Relaxed structures from a DFT study of interstitial H in amorphous InGaZnO4 of low density (5.53 g/cm³)

They can include metastable forms and reference structures, such as a clean host or a free molecule. Learned potentials proposed many of the starting structures, and made any amorphous part.

A periodic cell (Ga24HIn24O96Zn24, charge -1), relaxed in r2SCAN:
169
Lattice="13.1425 0 0 0 13.1425 0 0 0 13.1425" pbc="T T T"
O 3.756 0.082 0.138
Zn 5.411 4.337 0.059
Zn 7.601 2.065 0.248
O 11.958 7.196 0.232
Zn 10.127 6.981 0.312
O 11.348 1.212 0.412
O 5.387 10.749 0.366
O 3.641 5.07 0.559
O 11.326 4.255 0.777
Ga 8.362 9.689 0.941
In 11.605 10.278 0.92
Ga 6.625 12.09 0.912
Ga 2.33 8.306 1.022
O 4.168 7.85 1.14
Zn 2.308 3.67 1.217
O 7.038 8.35 1.187
In 12.871 5.643 1.26
O 2.666 10.112 1.279
O 0.893 13.011 1.321
O 6.245 5.417 1.414
O 9.989 8.919 1.408
Ga 5.389 9.222 1.47
Ga 12.322 0.459 1.744
O 7.965 11.237 1.73
In 9.516 4.105 1.826
O 9.088 6.174 1.816
Ga 4.543 6.14 1.879
Zn 3.905 0.64 1.966
O 8.185 2.372 2.088
O 5.899 0.076 2.249
Ga 7.294 6.761 2.198
O 11.521 11.999 2.18
O 3.539 2.468 2.257
O 1.396 7.288 2.279
In 1.483 11.317 2.422
O 0.954 4.344 2.54
O 13.006 9.784 2.569
O 11.906 6.809 3.018
O 12.269 1.696 3.103
O 5.585 9.892 3.164
O 3.633 5.206 3.306
O 5.505 6.984 3.34
In 10.048 7.886 3.269
Ga 0.119 8.106 3.333
O 3.333 12.427 3.354
In 6.975 1.576 3.518
Ga 3.949 3.396 3.736
O 10.283 3.974 3.762
O 8.018 7.572 3.757
In 5.336 11.792 3.852
Ga 1.628 5.277 4.025
In 11.861 11.298 4.143
In 10.478 1.92 4.168
O 0.716 11.912 4.236
In 0.192 2.874 4.382
O 5.628 3.04 4.356
Zn 6.306 8.592 4.429
O 10.654 9.633 4.39
Zn 11.412 5.437 4.487
Ga 4.159 6.588 4.663
O 2.359 3.511 4.8
O 6.162 0.272 4.926
O 10.883 13.03 4.908
O 8.615 1.538 5
O 0.023 4.847 5.015
O 2.323 6.646 4.994
O 0.115 8.329 5.171
In 2.318 12.908 5.162
O 10.341 6.896 5.29
Zn 8.423 6.635 5.505
O 4.557 8.236 5.49
O 0.966 1.316 5.814
O 5.26 10.954 5.778
Zn 9.173 12.836 5.829
O 3.659 1.367 5.912
O 11.672 2.406 5.882
Zn 6.125 4.235 5.922
O 7.966 11.436 5.914
In 11.388 8.615 6.044
O 4.894 5.608 6.05
Ga 5.456 1.373 6.218
O 7.309 8.11 6.248
O 8.015 4.892 6.267
Ga 2.333 2.524 6.402
Zn 8.436 2.864 6.383
Zn 1.393 7.505 6.431
In 3.712 9.836 6.529
In 12.124 0.396 6.655
O 12.322 11.379 6.727
O 2.633 11.63 6.694
Zn 8.119 9.739 6.874
Ga 6.449 11.791 6.888
O 6.54 2.64 6.954
In 5.646 7.213 7.169
O 1.938 9.151 7.431
Zn 0.95 10.899 7.428
O 9.909 9.448 7.457
O 5.603 0.109 7.625
Zn 11.611 3.27 7.585
O 10.069 13.013 7.626
O 9.558 3.151 7.977
O 2.231 3.329 7.955
O 11.931 8.056 7.986
Zn 10.857 11.199 8.105
O 1.418 6.679 8.229
O 4.66 8.737 8.175
O 7.004 10.706 8.306
In 8.257 4.97 8.391
O 12.155 1.414 8.557
O 12.424 4.622 8.557
O 6.505 6.068 8.638
Zn 1.244 4.822 8.688
Ga 10.244 8.117 8.756
O 9.842 6.287 8.867
In 9.7 1.338 9.071
Ga 0.121 7.609 9.128
O 1.06 11.849 9.115
Ga 5.904 0.913 9.242
In 2.809 8.637 9.403
O 5.027 2.561 9.516
Zn 3.081 2.743 9.621
In 5.75 9.86 9.634
O 7.654 1.004 9.69
Ga 11.338 5.446 9.761
O 11.26 10.931 9.946
In 2.944 12.306 9.896
Ga 0.117 1.169 10.013
O 0.858 8.978 10.097
O 3.842 10.396 10.082
O 2.01 1.18 10.182
Zn 5.498 6.577 10.229
O 7.704 4.127 10.269
O 3.642 7.037 10.336
O 9.533 8.799 10.259
O 4.868 13.081 10.427
O 2.163 4.31 10.479
O 12.343 6.79 10.481
H 8.649 11.661 10.524
O 6.485 8.225 10.635
Ga 5.997 3.573 10.676
In 0.14 10.943 10.806
O 10.441 4.372 10.914
O 12.739 2.702 11.038
O 9.99 1.145 11.125
Ga 9.807 10.541 11.101
Zn 8.282 13.128 11.24
Ga 8.144 8.128 11.325
O 5.186 5.051 11.372
O 12.95 13.075 11.38
Ga 8.789 4.79 11.601
Ga 1.019 3.569 11.756
O 2.128 11.678 11.77
In 2.825 5.934 11.885
Zn 13.131 7.961 12.046
O 8.731 6.562 12.088
Zn 5.138 0.805 12.16
Zn 11.151 13.024 12.155
In 11.025 2.866 12.331
O 8.394 9.683 12.255
O 5.945 2.631 12.366
O 1.878 7.708 12.526
O 12.86 9.854 12.514
In 1.665 0.423 12.584
O 10.425 11.354 12.645
O 7.083 0.211 12.752
O 1.003 5.043 12.822
O 1.863 2.429 12.915
O 8.851 3.519 12.937
Zn 3.561 11.181 12.957

A periodic cell (Ga24HIn24O96Zn24, charge -1), relaxed in HSE06:
169
Lattice="13.1425 0 0 0 13.1425 0 0 0 13.1425" pbc="T T T"
Zn 5.404 4.37 0.036
O 3.749 0.091 0.154
O 11.953 7.151 0.224
Zn 7.59 2.077 0.253
Zn 10.119 6.974 0.32
O 11.362 1.215 0.4
O 5.393 10.757 0.391
O 3.638 5.103 0.539
O 11.322 4.229 0.786
Ga 8.37 9.687 0.939
In 11.592 10.299 0.918
Ga 6.63 12.095 0.936
Ga 2.327 8.313 1.05
Zn 2.316 3.676 1.193
In 12.862 5.616 1.243
O 4.165 7.878 1.165
O 7.043 8.361 1.2
O 2.642 10.123 1.302
O 0.876 13.01 1.324
O 6.234 5.441 1.403
O 9.997 8.925 1.419
Ga 5.4 9.233 1.491
Ga 12.312 0.473 1.748
O 7.986 11.24 1.711
In 9.514 4.094 1.823
O 9.076 6.15 1.801
Ga 4.542 6.16 1.873
Zn 3.909 0.646 1.982
O 8.158 2.393 2.093
O 3.55 2.482 2.238
Ga 7.3 6.761 2.188
O 11.516 12.01 2.179
O 5.902 0.073 2.269
O 1.407 7.311 2.317
In 1.454 11.321 2.424
O 0.964 4.367 2.51
O 12.987 9.792 2.556
O 11.891 6.828 3.007
O 12.264 1.702 3.114
O 5.611 9.922 3.173
O 3.635 5.221 3.292
O 5.505 6.991 3.342
In 10.052 7.908 3.276
Ga 0.104 8.117 3.329
O 3.327 12.437 3.369
In 6.974 1.587 3.527
Ga 3.953 3.415 3.708
O 8.033 7.56 3.742
O 10.279 3.962 3.751
In 5.319 11.805 3.873
Ga 1.629 5.281 4.002
In 11.844 11.313 4.132
In 10.49 1.93 4.197
O 0.695 11.915 4.225
O 5.629 3.059 4.321
In 0.197 2.866 4.389
Zn 6.308 8.589 4.42
O 10.674 9.638 4.402
Zn 11.409 5.439 4.457
Ga 4.157 6.595 4.662
O 2.365 3.502 4.773
O 6.162 0.284 4.921
O 10.884 13.032 4.919
O 8.622 1.549 4.997
O 0.021 4.833 4.971
O 2.328 6.619 5.005
O 0.107 8.322 5.168
In 2.297 12.905 5.156
O 10.343 6.9 5.28
Zn 8.427 6.631 5.496
O 4.553 8.243 5.486
O 0.977 1.326 5.793
O 5.247 10.969 5.792
Zn 9.17 12.845 5.838
O 3.658 1.349 5.923
O 11.684 2.4 5.894
Zn 6.123 4.23 5.898
O 7.965 11.444 5.938
O 4.915 5.624 6.038
In 11.391 8.596 6.041
Ga 5.45 1.347 6.232
O 7.31 8.111 6.232
O 8.012 4.893 6.283
Ga 2.348 2.526 6.38
Zn 8.418 2.862 6.398
Zn 1.397 7.502 6.427
In 3.715 9.827 6.529
O 2.621 11.602 6.643
In 12.118 0.397 6.664
O 12.339 11.416 6.759
O 6.52 2.636 6.932
Zn 8.131 9.735 6.877
Ga 6.447 11.771 6.907
In 5.657 7.216 7.152
O 1.954 9.141 7.436
O 9.922 9.437 7.448
Zn 0.966 10.898 7.44
O 5.622 0.1 7.637
Zn 11.6 3.235 7.626
O 10.066 13.025 7.64
O 2.252 3.339 7.926
O 9.545 3.13 7.992
O 11.936 8.058 7.981
Zn 10.867 11.2 8.112
O 1.405 6.676 8.229
O 4.658 8.711 8.169
O 6.988 10.676 8.31
In 8.251 4.988 8.393
O 12.187 1.4 8.552
O 12.421 4.612 8.565
O 6.514 6.096 8.631
Zn 1.243 4.815 8.67
Ga 10.255 8.112 8.751
O 9.846 6.282 8.857
In 9.656 1.325 9.078
Ga 0.122 7.612 9.127
O 1.096 11.816 9.14
Ga 5.893 0.902 9.257
In 2.808 8.643 9.399
O 5.037 2.555 9.52
Zn 3.083 2.747 9.599
In 5.743 9.823 9.623
O 7.639 0.982 9.709
Ga 11.339 5.447 9.76
In 2.948 12.299 9.938
Ga 0.129 1.165 10.017
O 3.851 10.396 10.044
O 11.269 10.915 9.953
O 0.867 8.969 10.099
O 2.015 1.178 10.168
Zn 5.483 6.582 10.222
O 9.517 8.802 10.232
O 7.712 4.133 10.258
O 3.626 7.058 10.362
O 4.854 13.088 10.442
O 2.163 4.311 10.473
O 12.323 6.806 10.467
H 8.646 11.639 10.527
Ga 6.009 3.568 10.672
O 6.484 8.228 10.652
In 0.146 10.931 10.809
O 10.456 4.373 10.921
O 12.743 2.688 11.047
O 9.987 1.137 11.113
Ga 9.82 10.53 11.104
O 5.201 5.046 11.347
Ga 8.152 8.119 11.311
Zn 8.28 13.112 11.263
O 12.967 13.064 11.375
Ga 8.801 4.781 11.595
Ga 1.031 3.555 11.742
O 2.135 11.679 11.795
In 2.791 5.95 11.886
O 8.741 6.555 12.066
Zn 13.117 7.961 12.058
Zn 11.163 13.03 12.139
Zn 5.137 0.81 12.176
In 11.032 2.865 12.33
O 8.434 9.652 12.26
O 5.946 2.644 12.365
O 12.823 9.855 12.505
In 1.657 0.416 12.599
O 1.858 7.703 12.566
O 10.426 11.364 12.639
O 7.075 0.212 12.77
O 0.999 5.027 12.807
O 1.863 2.417 12.903
O 8.861 3.513 12.929
Zn 3.559 11.196 13.009

A periodic cell (Ga24HIn24O96Zn24, charge -1), relaxed in r2SCAN:
169
Lattice="13.1425 0 0 0 13.1425 0 0 0 13.1425" pbc="T T T"
Zn 7.719 1.955 0.117
Zn 5.464 4.363 0.206
Zn 10.223 7.008 0.282
O 12.067 7.486 0.333
O 11.176 1.102 0.352
O 5.353 10.713 0.371
O 3.643 5.043 0.68
O 11.389 4.313 0.791
Ga 6.593 12.069 0.831
Ga 8.419 9.673 0.998
In 11.763 9.794 1.032
Ga 2.389 8.263 1.063
O 2.648 10.092 1.134
O 4.213 7.79 1.2
O 7.081 8.339 1.155
O 0.811 13.017 1.284
Zn 2.429 3.564 1.352
In 12.938 5.656 1.365
Ga 5.409 9.195 1.455
Ga 12.167 0.288 1.643
O 6.238 5.43 1.599
O 9.972 8.826 1.562
O 7.999 11.278 1.619
In 9.547 4.042 1.805
O 9.199 6.134 1.774
Zn 3.907 0.524 1.866
O 8.186 2.287 2.055
Ga 4.509 6.112 2.091
Ga 7.432 6.733 2.088
O 11.537 11.729 2.067
O 5.864 0.004 2.202
O 3.676 2.36 2.322
O 1.466 7.166 2.272
In 1.51 11.317 2.32
O 0.99 4.254 2.545
O 0.091 9.603 2.486
O 12.135 1.562 3.023
O 11.986 6.733 3.075
O 5.632 9.811 3.169
In 10.044 7.73 3.341
O 3.303 12.354 3.287
Ga 0.247 7.993 3.412
In 6.948 1.52 3.466
O 3.635 5.04 3.454
O 5.283 6.975 3.575
O 10.243 3.918 3.75
O 7.971 7.413 3.734
In 5.313 11.711 3.817
Ga 3.935 3.243 3.871
In 10.375 1.851 4.143
Ga 1.637 5.095 4.114
In 11.819 11.281 4.138
O 0.671 11.872 4.116
In 0.096 2.713 4.329
O 10.778 9.504 4.321
Zn 11.393 5.325 4.538
Zn 6.185 8.497 4.499
O 5.574 2.888 4.638
O 6.128 0.214 4.838
O 2.291 3.353 4.839
Ga 4.09 6.514 4.918
O 10.775 12.968 4.861
O 8.519 1.529 5.036
O 13.125 4.675 5.004
O 2.25 6.514 5.072
In 2.262 12.807 5.101
O 0.211 8.307 5.216
O 10.3 6.79 5.311
Zn 8.322 6.533 5.516
O 0.873 1.2 5.779
O 4.407 8.196 5.764
O 5.142 10.962 5.762
O 7.892 11.378 5.791
Zn 9.084 12.787 5.825
O 3.559 1.255 5.905
O 11.576 2.335 5.851
In 11.441 8.525 6.017
Ga 5.379 1.301 6.092
Zn 6.002 4.185 6.215
O 7.217 8.03 6.202
O 7.91 4.8 6.345
O 4.852 5.62 6.349
Zn 8.394 2.821 6.44
Ga 2.211 2.376 6.45
Zn 1.473 7.5 6.53
In 12.056 0.351 6.639
O 12.277 11.341 6.602
In 3.686 9.878 6.744
O 2.502 11.575 6.666
Zn 8.096 9.665 6.798
Ga 6.409 11.71 6.869
O 6.44 2.463 7.17
O 9.909 9.353 7.322
In 5.588 7.371 7.405
Zn 0.849 10.838 7.42
O 5.548 0.064 7.569
Zn 11.526 3.169 7.612
O 10.03 12.975 7.612
O 1.889 9.133 7.663
O 9.486 3.101 8.023
O 2.167 3.208 8
O 12.017 8.055 7.96
Zn 10.774 11.142 7.975
O 7.003 10.558 8.165
O 1.412 6.612 8.263
In 8.287 5.011 8.445
O 4.702 9.01 8.45
O 12.2 1.405 8.489
O 12.416 4.535 8.522
Zn 1.224 4.775 8.67
Ga 10.318 8.133 8.705
Ga 6.041 1.332 8.838
O 6.608 6.22 8.774
O 9.92 6.287 8.779
In 9.573 1.226 9.143
Ga 0.256 7.752 9.111
O 1.025 11.859 9.061
O 5.027 2.74 9.567
O 11.437 10.537 9.632
O 7.567 0.838 9.665
Zn 3.066 2.736 9.678
Ga 11.388 5.457 9.688
In 2.952 8.841 9.718
In 2.808 12.339 9.946
Ga 0.034 1.252 10.024
In 6.058 10.272 10.03
O 9.492 8.782 10.151
O 4.753 0.206 10.287
O 1.959 1.191 10.289
O 7.717 4.164 10.322
O 3.719 7.068 10.347
O 0.918 9 10.299
H 5.335 12.552 10.346
Zn 5.617 6.757 10.384
O 12.398 6.82 10.384
O 2.265 4.34 10.544
O 3.919 10.581 10.548
In 0.055 10.986 10.747
Ga 5.989 3.704 10.778
O 6.528 8.379 10.871
Zn 7.608 12.367 10.913
O 10.151 1.64 11.009
O 12.829 2.813 11.042
O 10.546 4.589 11.033
Ga 10.207 10.332 11.079
O 9.497 12.034 11.064
O 12.758 13.12 11.31
Ga 8.232 8.176 11.372
O 5.252 5.198 11.538
Ga 8.845 4.818 11.63
Ga 1.061 3.698 11.81
O 1.865 11.681 11.801
Zn 10.812 0.017 11.902
In 3.026 5.932 11.921
Zn 0.189 7.317 11.999
O 8.778 6.59 12.143
Zn 5.11 0.932 12.192
O 11.74 10.392 12.239
In 11.118 2.935 12.322
O 5.953 2.712 12.42
O 8.879 9.586 12.375
O 2.006 7.728 12.52
In 1.543 0.488 12.565
O 6.959 0.197 12.661
O 0.86 5.302 12.684
Zn 3.543 11.068 12.697
O 1.788 2.516 13.006
O 8.854 3.548 12.97
O 3.674 0.073 13.139

A periodic cell (Ga24HIn24O96Zn24, charge -1), relaxed in HSE06:
169
Lattice="13.1425 0 0 0 13.1425 0 0 0 13.1425" pbc="T T T"
O 3.672 0.082 0.009
Zn 7.686 1.976 0.14
Zn 5.456 4.394 0.174
O 11.196 1.11 0.345
Zn 10.204 7.001 0.293
O 12.049 7.452 0.34
O 5.345 10.713 0.39
O 3.638 5.063 0.657
O 11.384 4.296 0.79
Ga 6.583 12.07 0.85
Ga 8.414 9.663 0.996
In 11.739 9.815 1.042
Ga 2.369 8.265 1.075
O 4.194 7.81 1.226
O 7.072 8.343 1.175
O 2.622 10.094 1.155
Zn 2.431 3.57 1.338
O 0.799 13.004 1.278
In 12.925 5.645 1.353
Ga 5.404 9.199 1.476
Ga 12.165 0.299 1.647
O 6.231 5.442 1.578
O 9.971 8.839 1.586
O 8.002 11.274 1.595
In 9.545 4.039 1.795
O 9.178 6.119 1.769
Zn 3.906 0.528 1.88
O 8.138 2.324 2.063
Ga 4.511 6.118 2.073
Ga 7.422 6.732 2.098
O 11.527 11.743 2.077
O 5.859 13.139 2.225
O 3.676 2.369 2.314
O 1.446 7.175 2.281
In 1.485 11.316 2.323
O 0.994 4.269 2.526
O 0.071 9.601 2.467
O 12.135 1.558 3.04
O 11.959 6.732 3.06
O 5.642 9.839 3.174
O 3.286 12.357 3.296
O 3.64 5.047 3.433
In 10.041 7.744 3.35
Ga 0.214 7.994 3.397
In 6.946 1.524 3.479
O 5.306 6.964 3.557
O 10.243 3.9 3.73
O 7.987 7.409 3.731
In 5.287 11.722 3.838
Ga 3.94 3.256 3.853
Ga 1.637 5.093 4.096
In 11.799 11.299 4.141
O 0.65 11.867 4.107
In 10.388 1.856 4.17
In 0.099 2.707 4.331
O 10.794 9.51 4.336
Zn 11.389 5.322 4.51
Zn 6.175 8.501 4.494
O 5.566 2.886 4.628
O 6.133 0.218 4.836
O 2.3 3.351 4.821
Ga 4.094 6.516 4.893
O 10.769 12.973 4.876
O 8.527 1.542 5.033
O 13.124 4.662 4.971
O 2.259 6.497 5.062
In 2.239 12.804 5.093
O 0.183 8.273 5.201
O 10.301 6.792 5.304
Zn 8.323 6.538 5.515
O 4.417 8.202 5.712
O 0.882 1.209 5.756
O 5.128 10.972 5.769
O 3.557 1.237 5.909
O 11.59 2.332 5.857
O 7.895 11.394 5.872
Zn 9.082 12.804 5.853
In 11.434 8.507 6.019
Ga 5.374 1.283 6.096
Zn 5.996 4.182 6.206
O 7.219 8.032 6.2
O 4.86 5.63 6.322
Ga 2.224 2.376 6.431
Zn 8.38 2.83 6.446
O 7.905 4.806 6.36
Zn 1.463 7.485 6.511
In 12.059 0.361 6.648
O 12.287 11.38 6.623
O 2.495 11.538 6.608
In 3.675 9.85 6.716
Zn 8.089 9.66 6.844
Ga 6.384 11.683 6.904
O 6.428 2.456 7.161
O 9.916 9.353 7.332
In 5.586 7.366 7.375
Zn 0.863 10.838 7.423
O 5.557 0.064 7.579
Zn 11.532 3.15 7.637
O 1.876 9.119 7.633
O 10.043 13.004 7.638
O 9.482 3.101 8.023
O 2.187 3.217 7.973
O 12.019 8.069 7.96
Zn 10.797 11.15 7.986
O 1.402 6.605 8.249
O 6.923 10.498 8.183
In 8.28 5.035 8.447
O 4.648 8.943 8.393
O 12.277 1.409 8.468
O 12.41 4.538 8.526
Zn 1.222 4.768 8.651
Ga 10.329 8.134 8.708
Ga 6.044 1.331 8.839
O 6.591 6.216 8.753
O 9.918 6.291 8.781
In 9.542 1.25 9.142
Ga 0.268 7.754 9.1
O 1.074 11.832 9.076
O 5.037 2.735 9.566
O 7.566 0.85 9.676
Zn 3.067 2.744 9.66
Ga 11.39 5.464 9.69
In 2.961 8.846 9.687
O 11.448 10.572 9.657
Ga 0.054 1.248 10.029
In 2.826 12.335 9.974
In 6.097 10.309 10.107
O 9.523 8.786 10.159
O 4.754 0.207 10.296
O 1.976 1.186 10.286
O 7.723 4.175 10.312
O 0.94 9.002 10.276
Zn 5.603 6.776 10.366
O 12.4 6.83 10.37
O 3.708 7.099 10.389
H 5.336 12.562 10.36
O 2.268 4.34 10.547
O 3.935 10.575 10.499
In 0.081 10.976 10.745
Ga 5.995 3.712 10.765
O 6.555 8.38 10.85
O 10.217 1.631 10.967
O 10.556 4.582 11.028
Zn 7.628 12.377 10.959
O 12.843 2.799 11.054
Ga 10.232 10.327 11.103
O 9.507 12.015 11.142
O 12.794 13.108 11.308
Ga 8.252 8.165 11.357
O 5.254 5.202 11.509
Ga 8.857 4.804 11.624
Ga 1.075 3.686 11.808
O 1.886 11.681 11.81
Zn 10.848 0.019 11.892
In 3.001 5.944 11.919
Zn 0.162 7.306 12.006
O 8.784 6.576 12.122
Zn 5.108 0.94 12.195
O 11.776 10.36 12.247
In 11.127 2.931 12.314
O 5.949 2.727 12.407
O 8.915 9.537 12.392
O 1.974 7.715 12.545
In 1.547 0.481 12.572
O 6.943 0.208 12.694
O 0.854 5.283 12.683
Zn 3.539 11.076 12.736
O 1.794 2.502 13
O 8.867 3.534 12.96

A periodic cell (Ga24HIn24O96Zn24, charge -1), relaxed in r2SCAN:
169
Lattice="13.1425 0 0 0 13.1425 0 0 0 13.1425" pbc="T T T"
O 3.696 0.017 0.073
Zn 5.363 4.419 0.081
Zn 9.96 7.147 0.221
Zn 7.497 2.144 0.272
O 11.843 7.4 0.294
O 5.433 10.751 0.343
O 11.273 1.108 0.385
O 3.555 5.115 0.585
O 11.288 4.25 0.785
Ga 8.3 9.646 0.95
Ga 6.606 12.108 0.922
In 11.706 9.86 1.091
Zn 2.383 3.582 1.215
In 12.779 5.67 1.189
Ga 2.167 8.395 1.21
O 6.927 8.379 1.208
O 2.832 10.152 1.211
O 4.021 7.844 1.258
O 0.884 13.019 1.252
O 6.137 5.448 1.519
Ga 5.237 9.271 1.489
O 9.905 8.925 1.588
O 8.051 11.282 1.58
Ga 12.287 0.342 1.677
In 9.446 4.148 1.81
O 9.017 6.221 1.77
Zn 3.892 0.586 1.919
Ga 4.431 6.144 1.998
O 8.043 2.497 2.11
O 0.36 9.428 2.107
O 11.629 11.76 2.078
O 3.691 2.462 2.177
Ga 7.21 6.796 2.214
O 5.883 0.054 2.288
In 1.646 11.392 2.331
O 0.97 4.298 2.407
O 1.424 7.069 2.496
O 11.89 6.79 2.97
O 12.288 1.604 3.05
O 5.546 9.923 3.18
In 9.973 7.744 3.286
O 3.542 5.108 3.398
Ga 0.076 8.079 3.391
O 3.297 12.465 3.375
In 6.933 1.588 3.541
O 5.364 6.995 3.466
O 10.294 4.01 3.725
Ga 3.826 3.276 3.784
Ga 1.604 5.563 3.751
O 7.93 7.541 3.788
In 5.264 11.818 3.917
In 0.281 2.98 4.107
O 11.061 9.467 4.114
O 0.702 11.675 4.111
In 10.563 1.986 4.193
In 11.822 11.387 4.186
O 5.466 2.906 4.539
Zn 11.434 5.435 4.491
Zn 6.178 8.642 4.517
O 2.278 3.009 4.796
O 0.105 4.942 4.806
Ga 4.146 6.597 4.842
O 10.873 13.086 4.9
O 6.241 0.251 4.969
O 8.658 1.607 4.974
O 2.348 6.56 5.123
O 0.217 8.305 5.197
O 10.323 6.893 5.285
In 2.289 12.33 5.407
Zn 8.362 6.655 5.544
O 4.494 8.278 5.683
O 11.906 2.454 5.792
O 5.406 10.91 5.815
Zn 9.142 12.953 5.827
Zn 6.04 4.228 6.032
In 11.462 8.616 5.979
O 8.142 11.4 5.98
O 1.003 0.776 6.075
Ga 5.459 1.392 6.22
O 4.914 5.66 6.23
O 3.678 1.019 6.251
O 7.963 4.921 6.29
O 7.251 8.116 6.277
Zn 8.423 2.915 6.372
Ga 2.242 2.123 6.461
Zn 1.508 7.535 6.505
In 3.681 10.009 6.62
O 12.232 11.279 6.588
In 12.161 0.391 6.671
Ga 6.604 11.787 6.899
O 6.565 2.655 6.996
Zn 8.101 9.678 6.963
In 5.611 7.315 7.333
O 9.946 9.368 7.314
Zn 0.738 10.742 7.448
Zn 11.681 3.281 7.523
O 5.854 0.15 7.634
O 1.918 9.217 7.568
O 10.101 13.059 7.609
H 4.44 12.291 7.841
O 2.144 3.16 7.921
O 9.618 3.183 7.909
O 12.026 8.076 7.929
Zn 10.72 11.186 7.975
O 4.02 11.506 8.244
O 1.493 6.672 8.3
In 8.227 5.011 8.393
O 4.58 8.809 8.363
O 7.072 10.698 8.367
O 12.142 1.462 8.539
O 12.476 4.637 8.531
Zn 1.317 4.771 8.624
Ga 10.316 8.077 8.653
O 6.583 6.246 8.801
O 9.892 6.261 8.761
O 1.085 11.817 8.98
In 9.703 1.408 9.06
Ga 0.165 7.607 9.122
Ga 5.964 0.9 9.303
O 5.046 2.544 9.546
Zn 3.078 2.697 9.589
In 2.828 8.725 9.613
O 7.725 0.849 9.733
Ga 11.341 5.422 9.712
In 5.647 10.109 9.68
O 11.357 10.739 9.702
In 2.949 12.25 9.918
Ga 0.091 1.224 9.996
O 9.479 8.812 10.062
O 1.986 1.134 10.235
O 7.732 4.021 10.204
O 0.816 8.954 10.24
Zn 5.518 6.765 10.408
O 12.243 6.859 10.422
O 2.221 4.311 10.464
O 4.899 13.065 10.464
O 3.617 7.104 10.554
Ga 5.984 3.621 10.685
O 6.464 8.461 10.739
O 3.874 10.297 10.712
In 0.096 11.004 10.674
O 10.469 4.426 10.937
O 12.751 2.724 11.044
O 10.014 1.412 11.09
Ga 8.159 8.132 11.192
Ga 10.25 10.218 11.157
O 12.832 13.068 11.283
Zn 8.338 0.064 11.38
O 5.352 5.149 11.42
Ga 8.771 4.754 11.55
Ga 1.039 3.609 11.711
O 1.914 11.64 11.742
O 9.614 11.842 11.719
In 2.674 6.057 12.012
O 8.674 6.535 11.968
Zn 12.972 7.96 11.959
Zn 11.036 13.067 12.003
Zn 5.103 0.835 12.182
O 11.921 9.973 12.173
In 11.027 2.871 12.334
O 5.86 2.691 12.379
O 8.93 9.301 12.392
In 1.654 0.44 12.525
O 0.818 5.161 12.658
O 1.624 7.798 12.734
Zn 3.608 11.023 12.672
O 7.009 0.291 12.804
O 1.827 2.462 12.898
O 8.804 3.55 12.944
